Relaxed crystal structures

Nb3AlC (Cmcm), relaxed in PBEsol:
{"group": "Cmcm", "cell": {"a": 3.221, "b": 10.807, "c": 8.493}, "sites": [["Nb", "4c", 0, 0.0453, 0.25], ["Nb", "8f", 0, 0.3693, 0.0457], ["Al", "4c", 0, 0.7458, 0.25], ["C", "4a", 0, 0, 0]]}
